Relaxed point defects in Mg2CdSeS2 (Cmc21)

Each is one defect in a periodic cell, named by the atoms that it adds and removes. Nearby atoms may have rearranged, and its site needn't be the most stable one. Unless it was free, the lattice is the bulk crystal's, which may come from another functional.

Bi in place of one Se atom (BiCd16Mg32S32Se15, charge -1), relaxed in r2SCAN+rVV10:
96
Lattice="0 -14.2241 0 -12.3793 -7.112 0 0 -7.112 -13.2878" pbc="T T T"
Mg -8.34 -23.755 -13.26
Mg -8.335 -16.627 -13.266
Mg -4.033 -16.641 -13.262
Mg -4.038 -9.514 -13.266
S -10.239 -20.183 -10.875
S -2.183 -20.203 -10.898
S -10.189 -13.092 -10.897
S -2.135 -13.07 -10.878
S -8.351 -23.754 -10.822
Se -12.378 -23.601 -10.774
S -8.334 -16.635 -10.83
S -4.024 -16.64 -10.823
Se -12.376 -16.478 -10.771
S -4.04 -9.522 -10.83
Se -6.194 -20.056 -10.724
Se -6.179 -12.943 -10.724
Cd -6.196 -22.619 -10.057
Cd -12.377 -19.037 -10.079
Cd -6.18 -15.506 -10.057
Cd -12.377 -26.187 -10.029
Mg -10.246 -22.46 -9.97
Mg -8.358 -18.919 -9.982
Mg -4.019 -18.929 -9.962
Mg -10.223 -15.335 -9.974
Mg -2.129 -15.346 -9.971
Mg -8.355 -11.818 -9.96
Mg -4.015 -11.806 -9.983
Mg -2.149 -8.222 -9.974
S -10.194 -22.407 -7.535
S -8.361 -18.929 -7.541
S -4.139 -18.934 -7.524
S -10.156 -15.425 -7.532
S -2.179 -15.293 -7.536
S -8.228 -11.823 -7.523
S -4.009 -11.815 -7.542
S -2.212 -8.309 -7.532
Se -12.373 -19.011 -7.42
Se -6.157 -15.533 -7.403
Se -6.215 -8.424 -7.403
Bi -12.368 -12.046 -7.285
Cd -12.378 -23.578 -6.796
Cd -6.255 -20.092 -6.754
Cd -12.374 -16.419 -6.771
Cd -6.113 -12.979 -6.752
Mg -3.982 -16.662 -6.652
Mg -8.392 -9.552 -6.652
Mg -10.239 -20.171 -6.64
Mg -8.299 -16.685 -6.641
Mg -10.005 -13.18 -6.567
Mg -2.13 -13.057 -6.641
Mg -4.07 -9.57 -6.642
Mg -2.355 -6.061 -6.572
S -10.219 -20.184 -4.195
S -8.324 -16.647 -4.196
S -4.023 -16.645 -4.2
S -2.152 -13.071 -4.196
S -8.35 -9.534 -4.2
S -4.048 -9.534 -4.197
Se -12.376 -16.476 -4.107
S -10.139 -13.116 -4.116
Se -6.172 -12.948 -4.09
Se -12.376 -9.312 -4.078
S -2.229 -6.001 -4.121
Se -6.2 -5.836 -4.093
Cd -12.374 -11.928 -3.675
Cd -12.375 -19.046 -3.443
Cd -6.174 -15.508 -3.428
Cd -6.2 -8.396 -3.43
Mg -8.339 -18.915 -3.314
Mg -10.209 -15.386 -3.292
Mg -2.154 -15.351 -3.313
Mg -8.305 -11.791 -3.276
Mg -4.032 -11.802 -3.314
Mg -2.163 -8.271 -3.295
Mg -10.219 -8.24 -3.313
Mg -4.066 -4.679 -3.279
S -8.33 -18.909 -0.876
S -10.212 -15.37 -0.858
S -2.159 -15.369 -0.873
Se -12.374 -11.952 -0.918
S -4.041 -11.796 -0.876
S -10.213 -8.257 -0.874
S -2.16 -8.257 -0.861
Se -12.375 -19.058 -0.789
Se -6.192 -15.501 -0.768
S -8.328 -11.793 -0.841
Se -6.182 -8.389 -0.769
S -4.045 -4.68 -0.842
Cd -12.375 -9.424 -0.154
Cd -12.376 -16.494 -0.111
Cd -6.18 -12.943 -0.085
Cd -6.191 -5.832 -0.085
Mg -10.253 -13.068 -0.036
Mg -2.155 -13.087 -0.022
Mg -10.216 -5.976 -0.021
Mg -2.118 -5.955 -0.039

Bi in place of one Se atom (BiCd16Mg32S32Se15, atomic moments summing to 0.7 μB), relaxed in r2SCAN+rVV10:
96
Lattice="0 -14.2241 0 -12.3793 -7.112 0 0 -7.112 -13.2878" pbc="T T T"
Mg -8.336 -23.762 -13.281
Mg -4.028 -16.667 -13.252
Mg -8.326 -16.648 -13.271
Mg -4.035 -9.539 -13.273
S -10.219 -20.199 -10.858
S -2.161 -20.222 -10.905
S -10.136 -13.122 -10.93
S -8.328 -23.762 -10.838
Se -12.351 -23.605 -10.774
S -4.014 -16.66 -10.81
S -8.321 -16.65 -10.833
S -2.132 -13.1 -10.848
S -4.034 -9.55 -10.836
Se -6.177 -20.065 -10.727
Se -12.369 -16.498 -10.748
Se -6.173 -12.96 -10.723
Cd -12.309 -26.22 -10.207
Cd -6.177 -22.631 -10.075
Cd -12.368 -19.065 -10.089
Cd -6.169 -15.524 -10.067
Mg -10.212 -22.474 -9.971
Mg -8.339 -18.928 -9.983
Mg -4.003 -18.948 -9.967
Mg -10.211 -15.36 -9.993
Mg -2.117 -15.374 -9.955
Mg -8.329 -11.817 -9.98
Mg -4.013 -11.828 -9.976
Mg -2.153 -8.25 -9.987
S -10.139 -22.399 -7.532
S -4.023 -18.961 -7.508
S -8.328 -18.91 -7.539
S -10.205 -15.395 -7.534
S -2.118 -15.358 -7.511
S -4.024 -11.871 -7.533
S -8.286 -11.804 -7.524
S -2.203 -8.381 -7.538
Se -12.361 -19.064 -7.424
Se -6.152 -15.55 -7.407
Se -6.168 -8.41 -7.414
Bi -0.139 -4.867 -7.42
Cd -6.208 -20.066 -6.772
Cd -6.147 -12.999 -6.75
Cd -0.004 -9.392 -6.761
Cd -12.267 -23.524 -6.709
Mg -10.2 -20.16 -6.634
Mg -8.312 -16.664 -6.648
Mg -3.971 -16.67 -6.635
Mg -2.125 -13.1 -6.638
Mg -4.07 -9.628 -6.635
Mg -8.328 -9.518 -6.635
Mg -9.955 -13.218 -6.542
Mg -2.395 -6.226 -6.462
S -10.215 -20.191 -4.194
S -4.027 -16.659 -4.189
S -8.34 -16.634 -4.21
S -10.224 -13.079 -4.156
S -2.156 -13.082 -4.194
S -4.046 -9.553 -4.197
S -8.333 -9.534 -4.192
Se -6.201 -12.957 -4.096
Se -0.001 -9.381 -4.102
S -2.22 -6.027 -4.062
Se -6.202 -5.838 -4.112
Se -12.364 -9.331 -4.033
Cd -0.047 -4.805 -3.497
Cd -12.374 -19.062 -3.443
Cd -6.18 -15.519 -3.429
Cd -6.182 -8.395 -3.421
Mg -8.338 -18.909 -3.329
Mg -10.226 -15.376 -3.314
Mg -2.16 -15.357 -3.309
Mg -8.332 -11.795 -3.287
Mg -4.046 -11.822 -3.319
Mg -2.165 -8.314 -3.262
Mg -10.196 -8.239 -3.299
Mg -4.082 -4.692 -3.266
S -8.316 -18.914 -0.895
S -10.206 -15.369 -0.885
S -2.155 -15.387 -0.873
S -8.329 -11.813 -0.854
S -4.045 -11.814 -0.883
S -10.205 -8.274 -0.868
Se -12.369 -19.077 -0.791
Se -6.184 -15.517 -0.774
Se -12.378 -11.969 -0.815
Se -6.171 -8.41 -0.767
S -2.153 -8.281 -0.841
S -4.05 -4.706 -0.836
Cd -12.357 -16.505 -0.123
Cd -6.18 -12.96 -0.095
Cd -12.371 -9.408 -0.127
Mg -10.195 -5.986 -0.057
Cd -6.197 -5.85 -0.086
Mg -10.232 -13.09 -0.012
Mg -2.16 -13.104 -0.038
Mg -2.142 -5.986 -0.006

N in place of one S atom (Cd8Mg16NS15Se8, charge +1), loosely relaxed in r2SCAN+rVV10:
48
Lattice="0 -7.112 6.6439 0 -7.112 -6.6439 12.3793 0 0" pbc="T T T"
N 3.247 -6.236 -4.376
Se 5.229 -6.239 -4.39
S 8.378 -9.507 -4.181
S 9.992 -5.986 -4.206
Se 0.161 -9.183 -4.002
Mg 2.524 -7.968 -3.469
Cd 6.126 -8.608 -3.448
Mg 10.268 -8.251 -3.263
Mg 3.659 -4.567 -3.272
Cd 11.789 -4.514 -3.282
Mg 8.321 -4.556 -3.221
S 4.034 -11.75 -0.956
S 2.198 -8.173 -0.999
S 3.995 -4.702 -0.897
S 10.265 -1.141 -0.863
S 8.331 -11.826 -0.845
Se 6.213 -8.392 -0.807
S 10.268 -8.242 -0.824
Se 12.369 -4.783 -0.781
S 8.321 -4.714 -0.843
Se 6.216 -1.343 -0.845
S 2.189 -1.098 -0.803
Se 0.186 -12.013 -0.526
Cd 6.132 -12.987 -0.306
Cd 0.099 -9.392 -0.215
Mg 4.02 -9.49 -0.063
Cd 6.13 -5.857 -0.128
Mg 10.275 -13.066 -0.035
Mg 8.358 -9.53 -0.02
Mg 2.137 -5.982 0.011
Mg 4.057 -2.437 -0.018
Mg 8.367 -2.402 0.014
Cd 0.043 -2.221 0.006
Mg 10.244 -5.969 0.083
Mg 2.518 -13.146 0.331
S 3.94 -9.487 2.402
S 8.345 -9.499 2.439
S 2.053 -5.979 2.435
S 4.018 -2.601 2.388
Se -0.001 -9.302 2.492
Se 6.205 -5.868 2.524
S 10.32 -5.836 2.532
Cd 6.132 -8.418 3.162
Mg 10.23 -8.137 3.334
Mg 3.994 -4.812 3.281
Mg 8.331 -4.681 3.336
Mg 2.127 -8.187 3.413
Cd 0.099 -4.66 3.418

N in place of one S atom (Cd8Mg16NS15Se8, charge +3), loosely relaxed in r2SCAN+rVV10:
48
Lattice="0 -7.112 6.6439 0 -7.112 -6.6439 12.3793 0 0" pbc="T T T"
Cd 0.226 -5.042 -4.385
S 8.304 -9.551 -4.205
S 10.239 -5.983 -4.222
S 3.88 -9.325 -4.112
Se 6.155 -5.83 -4.079
Se 0.045 -9.258 -3.936
Mg 3.889 -4.823 -3.626
Cd 6.169 -8.389 -3.488
Mg 8.345 -4.647 -3.412
Mg 10.139 -8.235 -3.323
N 2.071 -5.794 -3.296
Mg 2.131 -7.869 -3.087
Se 1.752 -4.81 -1.736
S 4.112 -11.826 -0.862
S 8.26 -11.818 -0.932
S 10.174 -8.267 -0.881
S 8.34 -4.669 -0.947
S 10.117 -1.151 -0.889
Se 6.121 -8.446 -0.828
S 3.876 -4.641 -0.812
Se 6.126 -1.325 -0.816
S 2.07 -1.205 -0.846
S 2.117 -8.328 -0.686
Se 12.324 -11.954 -0.612
Cd 6.346 -5.985 -0.169
Cd 6.217 -13.041 -0.076
Mg 10.051 -13.104 -0.013
Mg 4.026 -9.607 0.043
Mg 8.269 -9.574 -0.029
Cd 12.284 -9.312 0.01
Mg 8.25 -2.431 0.025
Mg 9.851 -6.156 0.125
Mg 3.999 -2.277 0.127
Cd 12.254 -1.687 0.178
Mg 2.537 -6.295 0.455
S 8.267 -9.477 2.402
Se 6.072 -5.82 2.432
S 3.975 -9.587 2.466
S 10.228 -5.957 2.473
Se 12.263 -9.54 2.629
S 2.098 -5.972 2.821
Cd 6.112 -8.395 3.185
Mg 10.162 -8.285 3.312
Mg 8.244 -4.708 3.287
Cd 12.252 -4.691 3.26
Mg 2.038 -8.489 3.36
Mg 4.103 -4.479 3.355
Mg 2.136 -5.961 5.477

N in place of one S atom (Cd8Mg16NS15Se8, atomic moments summing to 0.7 μB), loosely relaxed in r2SCAN+rVV10:
48
Lattice="0 -7.112 6.6439 0 -7.112 -6.6439 12.3793 0 0" pbc="T T T"
S 4.05 -9.523 -4.19
S 8.383 -9.529 -4.213
N 2.184 -6.013 -4.232
S 10.309 -5.92 -4.196
Se 0.098 -9.275 -4.118
Se 6.094 -5.83 -4.08
Cd 0.308 -4.877 -3.637
Cd 6.222 -8.398 -3.452
Mg 2.289 -7.967 -3.458
Mg 3.748 -4.876 -3.357
Mg 10.267 -8.212 -3.348
Mg 8.34 -4.698 -3.34
S 2.177 -8.195 -0.967
S 8.322 -11.825 -0.889
S 10.231 -8.255 -0.892
Se 0.037 -4.843 -0.915
S 3.996 -4.719 -0.907
S 8.325 -4.715 -0.885
S 10.232 -1.137 -0.894
S 3.954 -11.858 -0.773
Se 6.17 -8.419 -0.778
Se 6.176 -1.298 -0.796
S 2.153 -1.116 -0.816
Se 0.033 -11.942 -0.708
Cd 0.045 -9.348 -0.157
Cd 6.165 -12.96 -0.105
Cd 6.153 -5.847 -0.129
Cd 0.002 -2.314 -0.142
Mg 10.224 -13.081 0
Mg 3.99 -9.536 -0.003
Mg 8.341 -9.539 -0.013
Mg 2.132 -5.97 0.031
Mg 10.258 -5.961 -0.048
Mg 4.031 -2.451 -0.004
Mg 8.343 -2.425 -0.027
Mg 2.105 -13.152 0.314
S 8.318 -9.521 2.438
S 10.293 -5.928 2.424
S 3.929 -9.63 2.458
Se 0.011 -9.387 2.522
S 2.138 -5.959 2.47
Se 6.15 -5.854 2.55
Cd 6.106 -8.452 3.181
Mg 10.222 -8.234 3.298
Cd 0.043 -4.743 3.275
Mg 8.34 -4.715 3.293
Mg 2.139 -8.229 3.375
Mg 4.003 -4.684 3.399

N in place of one S atom (Cd8Mg16NS15Se8, charge +2, atomic moments summing to 0.6 μB), relaxed in r2SCAN+rVV10:
48
Lattice="0 -7.112 6.6439 0 -7.112 -6.6439 12.3793 0 0" pbc="T T T"
Se 5.097 -6.419 -4.511
N 3.248 -6.334 -4.395
S 8.372 -9.489 -4.164
S 10.028 -5.986 -4.207
Se 0.119 -9.209 -4.013
Mg 2.443 -8.09 -3.464
Cd 6.099 -8.758 -3.385
Mg 3.617 -4.553 -3.331
Cd 11.84 -4.537 -3.291
Mg 10.259 -8.238 -3.236
Mg 8.473 -4.496 -3.168
S 2.194 -8.161 -1.006
S 4.029 -4.727 -0.976
S 8.387 -11.772 -0.857
S 4.004 -11.717 -0.915
S 10.258 -1.131 -0.872
Se 6.211 -8.367 -0.788
S 10.269 -8.217 -0.807
Se 0.016 -4.781 -0.788
S 8.319 -4.681 -0.805
S 2.186 -1.102 -0.783
Se 6.193 -1.262 -0.741
Cd 6.174 -12.871 -0.543
Se 0.179 -11.987 -0.538
Cd 0.09 -9.367 -0.209
Cd 6.15 -5.837 -0.079
Mg 10.291 -13.069 -0.031
Mg 8.369 -9.49 0.006
Mg 4.015 -9.44 -0.043
Mg 2.157 -5.971 0.005
Mg 4.035 -2.478 -0.038
Mg 8.378 -2.369 0.041
Cd 0.018 -2.228 -0.007
Mg 10.263 -5.946 0.083
Mg 2.427 -13.13 0.276
S 3.971 -9.483 2.421
S 2.055 -6.006 2.428
S 3.985 -2.658 2.371
S 8.334 -9.468 2.466
Se 0.017 -9.319 2.491
S 10.338 -5.842 2.524
Se 6.205 -5.846 2.581
Cd 6.147 -8.394 3.225
Mg 10.253 -8.133 3.328
Mg 3.955 -4.84 3.313
Mg 8.382 -4.666 3.32
Mg 2.122 -8.197 3.426
Cd 0.103 -4.676 3.402

N in place of one S atom (Cd16Mg32NS31Se16, charge -1), relaxed in r2SCAN+rVV10:
96
Lattice="0 -14.2241 0 -12.3793 -7.112 0 0 -7.112 -13.2878" pbc="T T T"
Mg -8.364 -23.776 -13.268
Mg -2.12 -20.182 -13.256
Mg -8.359 -16.616 -13.268
Mg -2.153 -13.083 -13.279
Mg -4.037 -9.522 -13.286
Mg -10.196 -13.1 -12.878
N -10.148 -13.122 -10.866
S -8.38 -23.825 -10.831
S -10.224 -20.19 -10.844
S -2.063 -20.164 -10.82
S -8.385 -16.578 -10.831
S -4.036 -16.636 -10.842
S -2.148 -13.081 -10.831
S -4.043 -9.521 -10.84
Se -12.371 -23.698 -10.709
Se -6.185 -20.054 -10.725
Se -12.326 -16.43 -10.723
Se -6.254 -12.914 -10.719
Cd -12.003 -26.387 -10.239
Cd -6.243 -22.655 -10.092
Cd -12.368 -19.002 -10.095
Cd -6.202 -15.488 -10.106
Mg -10.197 -14.986 -10.112
Mg -8.655 -12.006 -10.114
Mg -10.241 -22.491 -9.988
Mg -8.355 -18.864 -9.978
Mg -3.982 -18.927 -9.975
Mg -2.121 -15.385 -9.97
Mg -4.067 -11.812 -9.974
Mg -2.138 -8.225 -9.988
S -10.222 -15.318 -7.598
S -8.387 -11.811 -7.599
S -10.232 -22.461 -7.533
S -8.349 -18.901 -7.526
S -4.042 -18.92 -7.519
S -2.149 -15.356 -7.514
Se -12.372 -11.961 -7.506
S -4.05 -11.81 -7.52
S -2.156 -8.251 -7.529
Se -6.19 -15.508 -7.427
Se -0.002 -11.937 -7.431
Se -6.202 -8.397 -7.42
Cd -12.371 -23.649 -6.786
Cd -6.203 -20.051 -6.759
Cd -12.343 -16.468 -6.804
Cd -6.247 -12.927 -6.813
Mg -8.375 -16.61 -6.671
Mg -10.243 -13.073 -6.653
Mg -8.367 -9.556 -6.673
Mg -4.038 -9.527 -6.652
Mg -2.127 -5.961 -6.676
Mg -10.228 -20.19 -6.649
Mg -4.036 -16.638 -6.648
Mg -2.153 -13.076 -6.642
S -10.226 -20.192 -4.205
S -8.355 -16.647 -4.205
S -4.04 -16.631 -4.194
S -10.228 -13.081 -4.196
S -2.138 -13.069 -4.188
S -8.36 -9.519 -4.207
S -4.041 -9.52 -4.198
S -2.153 -5.964 -4.214
Se -6.196 -12.927 -4.127
Se -12.369 -9.37 -4.107
Se 0.001 -9.391 -4.122
Se -6.208 -5.812 -4.09
Cd -12.357 -19.058 -3.372
Cd -6.206 -15.492 -3.445
Cd -6.203 -8.384 -3.437
Cd -0.001 -4.821 -3.439
Mg -8.372 -18.917 -3.264
Mg -10.234 -15.361 -3.319
Mg -2.148 -15.352 -3.317
Mg -8.347 -11.794 -3.32
Mg -4.037 -11.803 -3.322
Mg -10.224 -8.222 -3.269
Mg -2.145 -8.244 -3.328
Mg -4.039 -4.69 -3.32
S -10.233 -15.36 -0.875
S -2.153 -15.351 -0.872
S -8.34 -11.79 -0.871
S -4.028 -11.813 -0.872
S -2.138 -8.25 -0.877
S -4.044 -4.696 -0.871
S -8.393 -18.951 -0.821
Se -6.205 -15.507 -0.779
Se -6.185 -8.392 -0.779
S -10.224 -8.186 -0.826
Se -0.004 -4.82 -0.776
Se -12.309 -19.094 -0.724
Cd -12.375 -16.528 -0.068
Cd -6.189 -12.941 -0.096
Cd -12.362 -9.36 -0.084
Cd -6.214 -5.82 -0.082
Mg -10.228 -13.08 -0.001
Mg -4.029 -9.528 0

Sb in place of one S atom (Cd8Mg16S15SbSe8, charge +1), loosely relaxed in r2SCAN+rVV10:
48
Lattice="0 -7.112 6.6439 0 -7.112 -6.6439 12.3793 0 0" pbc="T T T"
S 4.266 -9.63 -4.253
Sb 1.679 -6.241 -4.335
S 8.571 -9.549 -4.209
Se 6.14 -5.924 -4.151
S 10.085 -5.845 -4.206
Se 0.387 -8.631 -4.145
Cd 6.406 -8.449 -3.481
Mg 10.312 -8.074 -3.333
Mg 8.191 -4.662 -3.336
Mg 4.08 -4.881 -3.18
Cd 12.135 -4.666 -3.196
Mg 2.688 -8.456 -2.938
S 2.207 -1.187 -1.059
S 4.049 -11.795 -0.954
Se 12.297 -11.826 -1.002
S 8.302 -11.767 -0.876
S 10.218 -8.201 -0.912
S 8.273 -4.659 -0.9
S 10.236 -1.064 -0.852
Se 6.166 -8.391 -0.828
S 4.024 -4.719 -0.796
Se 6.222 -1.293 -0.771
S 2.201 -8.3 -0.619
Se 12.305 -4.703 -0.526
Mg 2.082 -13.085 -0.437
Cd 6.175 -12.963 -0.17
Cd 12.317 -9.353 -0.093
Cd 6.19 -5.862 -0.083
Cd 0.05 -2.106 -0.132
Mg 10.207 -12.996 0.001
Mg 8.327 -9.491 -0.027
Mg 2.105 -5.948 -0.003
Mg 10.128 -5.944 -0.029
Mg 4.055 -2.396 -0.043
Mg 8.385 -2.403 0.002
Mg 4.125 -9.615 0.098
S 8.278 -9.528 2.413
S 2.199 -6.006 2.445
S 10.1 -6.014 2.402
S 4.024 -9.752 2.5
Se 12.271 -9.309 2.544
Se 6.233 -5.937 2.549
Cd 12.321 -5.212 3.097
Cd 6.134 -8.476 3.24
Mg 2.158 -8.359 3.169
Mg 4.132 -4.76 3.266
Mg 8.314 -4.677 3.349
Mg 10.106 -8.255 3.355

Sb in place of one S atom (Cd8Mg16S15SbSe8, charge +3), loosely relaxed in r2SCAN+rVV10:
48
Lattice="0 -7.112 6.6439 0 -7.112 -6.6439 12.3793 0 0" pbc="T T T"
Sb 0.283 -6.508 -5.146
S 10.296 -6.094 -4.32
S 8.338 -9.555 -4.224
S 4.057 -9.393 -4.199
Se 6.351 -5.865 -4.153
Se 0.015 -9.404 -3.952
Cd 6.263 -8.382 -3.384
Mg 8.451 -4.636 -3.334
Mg 10.139 -8.336 -3.238
Cd 0.339 -4.671 -3.071
Mg 4.599 -4.48 -3.077
Mg 2.193 -8.671 -2.947
S 4.126 -11.694 -0.934
S 8.279 -11.73 -0.916
S 8.417 -4.695 -0.922
S 10.226 -1.198 -0.868
Se 6.205 -8.351 -0.772
S 10.247 -8.241 -0.833
S 4.068 -4.67 -0.77
Se 6.218 -1.273 -0.797
S 2.151 -1.138 -0.849
Se 12.347 -11.891 -0.671
S 2.177 -8.213 -0.634
Se 0.084 -4.864 -0.515
Mg 10.004 -13.146 -0.158
Cd 6.189 -12.961 -0.166
Cd 6.291 -5.826 -0.137
Cd 12.362 -2.284 -0.091
Mg 8.334 -9.49 0.011
Cd 12.351 -9.288 0.042
Mg 10.208 -5.989 0.044
Mg 8.33 -2.449 -0.006
Mg 4.081 -2.343 0.012
Mg 4.126 -9.505 0.076
Mg 2.269 -5.947 0.223
S 8.363 -9.525 2.43
S 4.103 -9.553 2.489
S 10.196 -6.011 2.488
Se 6.251 -5.843 2.484
Se 0.004 -9.375 2.657
S 2.23 -5.937 2.753
Cd 12.293 -4.899 3.093
Cd 6.258 -8.341 3.212
Mg 2.203 -8.377 3.343
Mg 8.329 -4.678 3.311
Mg 4.284 -4.541 3.275
Mg 10.195 -8.28 3.36
Mg 2.211 -5.898 5.331

Sb in place of one S atom (Cd8Mg16S15SbSe8, charge +2, atomic moments summing to 0.5 μB), loosely relaxed in r2SCAN+rVV10:
48
Lattice="0 -7.112 6.6439 0 -7.112 -6.6439 12.3793 0 0" pbc="T T T"
S 9.767 -6.147 -4.44
S 8.337 -9.573 -4.236
Se 0.038 -9.353 -4.133
S 4.071 -9.425 -4.085
Se 5.978 -5.843 -4.078
Cd 6.293 -8.351 -3.377
Mg 10.198 -8.29 -3.388
Mg 8.146 -4.701 -3.37
Mg 2.16 -8.495 -3.04
Sb 1.457 -5.509 -2.956
Mg 4.188 -4.55 -2.879
S 8.287 -11.78 -0.956
S 10.248 -8.248 -0.958
S 8.456 -4.693 -0.954
S 10.278 -1.256 -0.968
S 4.093 -11.765 -0.879
S 2.222 -1.22 -0.86
Se 6.262 -1.251 -0.753
Se 12.284 -11.921 -0.691
Se 6.233 -8.382 -0.749
Se 0.295 -4.934 -0.705
S 2.249 -8.229 -0.643
S 4.225 -4.656 -0.475
Mg 10.04 -13.216 -0.214
Cd 0.054 -2.259 -0.169
Cd 6.205 -12.945 -0.087
Cd 0.003 -9.259 -0.128
Mg 10.294 -5.998 -0.101
Mg 8.37 -9.536 -0.043
Cd 6.423 -5.876 -0.036
Mg 8.371 -2.45 -0.016
Mg 4.158 -9.572 0.099
Mg 4.153 -2.317 0.147
Mg 2.401 -5.997 0.383
Cd 11.778 -11.871 2.139
S 8.347 -9.567 2.389
S 10.238 -5.975 2.359
S 4.11 -9.585 2.524
Se 12.347 -9.337 2.521
Se 6.24 -5.897 2.582
S 2.164 -5.97 2.85
Cd 12.26 -4.77 3.18
Mg 2.193 -8.425 3.346
Cd 6.252 -8.416 3.25
Mg 10.173 -8.257 3.253
Mg 8.345 -4.703 3.272
Mg 4.226 -4.598 3.332
Mg 2.128 -5.958 5.532

Sb in place of one S atom (Cd16Mg32S31SbSe16, charge -1), relaxed in r2SCAN+rVV10:
96
Lattice="0 -14.2241 0 -12.3793 -7.112 0 0 -7.112 -13.2878" pbc="T T T"
S -8.267 -23.704 -10.918
S -10.215 -20.271 -10.937
S -2.231 -20.211 -10.913
S -8.319 -16.773 -10.914
S -4.077 -16.649 -10.909
Sb -10.153 -13.136 -10.931
S -2.158 -13.122 -10.95
S -3.988 -9.544 -10.912
Se -6.171 -20.067 -10.844
Se -0.054 -16.49 -10.808
Se -6.096 -12.939 -10.795
Se -0.023 -9.516 -10.811
Cd -6.118 -22.601 -10.176
Cd -12.375 -19.174 -10.177
Cd -6.25 -15.5 -10.16
Mg -10.235 -22.555 -10.07
Cd -0.029 -19.097 -10.13
Mg -2.192 -15.376 -10.055
Mg -8.331 -19.023 -10.041
Mg -4.056 -18.916 -10.031
Mg -3.967 -11.807 -10.028
Mg -2.11 -8.249 -10.043
Mg -10.228 -15.588 -9.936
Mg -8.175 -11.709 -9.92
S -10.221 -22.525 -7.614
S -8.332 -18.972 -7.594
S -4.031 -18.943 -7.586
S -2.169 -15.394 -7.609
S -4.016 -11.827 -7.581
S -2.153 -8.273 -7.59
S -10.231 -15.476 -7.494
Se -6.186 -15.531 -7.493
Se 0 -12.005 -7.51
S -8.269 -11.809 -7.478
Se -6.164 -8.424 -7.513
Se -0.044 -4.855 -7.426
Cd -0.011 -16.526 -6.852
Cd -6.17 -20.1 -6.847
Mg -10.227 -13.122 -6.828
Cd -6.143 -12.986 -6.77
Cd -0.032 -9.447 -6.814
Mg -10.226 -20.247 -6.746
Mg -8.313 -16.699 -6.698
Mg -4.037 -16.671 -6.713
Mg -2.152 -13.131 -6.73
Mg -4.026 -9.554 -6.707
Mg -8.318 -9.528 -6.702
Mg -2.164 -6.006 -6.683
S -10.226 -20.219 -4.304
S -8.322 -16.65 -4.269
S -4.028 -16.669 -4.266
S -10.212 -13.12 -4.334
S -2.177 -13.128 -4.295
S -8.317 -9.551 -4.273
S -4.038 -9.557 -4.262
Se -0.009 -9.393 -4.169
S -2.163 -6.009 -4.24
Se -6.16 -5.87 -4.197
Se -0.018 -2.3 -4.196
Se -6.174 -12.977 -4.12
Cd -12.355 -11.985 -3.556
Cd -0.023 -11.966 -3.583
Mg -8.313 -18.944 -3.474
Cd -6.173 -15.54 -3.47
Cd -6.183 -8.413 -3.468
Mg -10.232 -8.293 -3.47
Mg -10.221 -15.379 -3.417
Mg -2.149 -15.388 -3.381
Mg -8.355 -11.838 -3.42
Mg -4.022 -11.829 -3.379
Mg -2.161 -8.282 -3.373
Mg -4.035 -4.716 -3.379
S -8.294 -18.922 -1.063
S -10.224 -8.341 -1.059
S -10.222 -15.413 -0.968
Se -0.043 -11.968 -0.954
S -8.351 -11.841 -0.974
S -2.138 -15.389 -0.942
Se -12.371 -11.986 -0.889
S -4.029 -11.831 -0.944
S -2.155 -8.293 -0.941
S -4.041 -4.722 -0.946
Se -6.18 -15.543 -0.826
Se -6.201 -8.415 -0.822
Mg -10.222 -20.231 -0.295
Cd -12.37 -16.559 -0.163
Cd -6.194 -12.967 -0.215
Cd -12.351 -9.417 -0.177
Cd -6.216 -5.841 -0.152
Mg -8.348 -16.701 -0.067
Mg -10.228 -13.134 -0.098
Mg -2.141 -13.111 -0.052
Mg -8.368 -9.561 -0.066
Mg -4.042 -9.557 -0.059
Mg -2.147 -6.005 -0.103
Mg -4.014 -2.449 -0.064
